Relaxed surfaces of HfZr2Al4C6 (R-3m)

Miller indices refer to the conventional cell with roughly a = 3.3 Å, c = 49.1 Å. A slab's termination, or an adsorbate's site, needn't be the most stable one. Unless it was free, the lattice is the bulk crystal's, which may come from another functional.

A (0001) slab (4 Al, 6 C, 1 Hf and 2 Zr atoms), relaxed in r2SCAN:
13
Lattice="3.3314 0 0 -1.6657 2.885 0 0 0 29.5109" pbc="T T F"
Al 0 0 7.605
C 1.666 0.962 7.809
Al 1.666 0.962 9.77
C 0 0 10.669
Zr 0 1.923 12.073
C 1.666 0.962 13.423
Hf 0 0 14.755
C 0 1.923 16.088
Zr 1.666 0.962 17.438
C 0 0 18.842
Al 0 1.923 19.741
C 0 1.923 21.702
Al 0 0 21.906

A (0001) slab with CO added as an adsorbate (12 Al, 19 C, 3 Hf, 1 O and 6 Zr atoms), relaxed in r2SCAN with the first 27 atoms held:
41
Lattice="0 5.7701 0 -4.997 2.885 0 0 0 29.5109" pbc="T T F"
Al 0 0 6.355
Al -1.666 2.885 6.355
Al -3.331 5.77 6.355
C -1.666 0.962 6.559
C -3.331 3.847 6.559
C 0 3.847 6.559
Al -1.666 0.962 8.52
Al -3.331 3.847 8.52
Al 0 3.847 8.52
C 0 0 9.419
C -1.666 2.885 9.419
C -3.331 5.77 9.419
Zr -3.331 1.923 10.823
Zr 0 1.923 10.823
Zr -1.666 4.808 10.823
C -1.666 0.962 12.173
C -3.331 3.847 12.173
C 0 3.847 12.173
Hf 0 0 13.505
Hf -1.666 2.885 13.505
Hf -3.331 5.77 13.505
C -3.331 1.923 14.838
C 0 1.923 14.838
C -1.666 4.808 14.838
Zr -1.666 0.962 16.188
Zr -3.331 3.847 16.188
Zr 0 3.847 16.188
C 0 0.022 17.812
C -1.647 2.875 17.804
C -3.35 5.76 17.804
Al 0 1.926 18.325
Al -3.329 1.923 18.47
Al -1.668 4.808 18.47
C -3.331 1.925 20.47
Al -1.767 2.945 20.518
C -1.666 4.81 20.47
Al 0 5.654 20.506
Al -3.23 5.83 20.518
C 0 1.926 20.891
C 0 1.915 22.209
O 0 1.904 23.371

A (0001) slab with CO added as an adsorbate (12 Al, 19 C, 3 Hf, 1 O and 6 Zr atoms), relaxed in r2SCAN with the first 27 atoms held:
41
Lattice="0 5.7701 0 -4.997 2.885 0 0 0 29.5109" pbc="T T F"
Al 0 0 6.355
Al -1.666 2.885 6.355
Al -3.331 5.77 6.355
C -1.666 0.962 6.559
C -3.331 3.847 6.559
C 0 3.847 6.559
Al -1.666 0.962 8.52
Al -3.331 3.847 8.52
Al 0 3.847 8.52
C 0 0 9.419
C -1.666 2.885 9.419
C -3.331 5.77 9.419
Zr -3.331 1.923 10.823
Zr 0 1.923 10.823
Zr -1.666 4.808 10.823
C -1.666 0.962 12.173
C -3.331 3.847 12.173
C 0 3.847 12.173
Hf 0 0 13.505
Hf -1.666 2.885 13.505
Hf -3.331 5.77 13.505
C -3.331 1.923 14.838
C 0 1.923 14.838
C -1.666 4.808 14.838
Zr -1.666 0.962 16.188
Zr -3.331 3.847 16.188
Zr 0 3.847 16.188
C -3.329 5.767 17.592
C -0.009 5.764 17.596
C -1.667 2.89 17.651
Al -4.962 4.785 18.489
Al -1.675 4.832 18.469
Al -3.363 7.675 18.503
C -4.965 4.769 20.433
C -1.574 4.775 20.413
C -3.298 7.671 20.455
Al -1.629 2.771 20.607
Al -4.836 2.917 20.938
Al -3.461 5.816 20.902
C -1.811 5.189 21.759
O -0.819 5.518 22.52
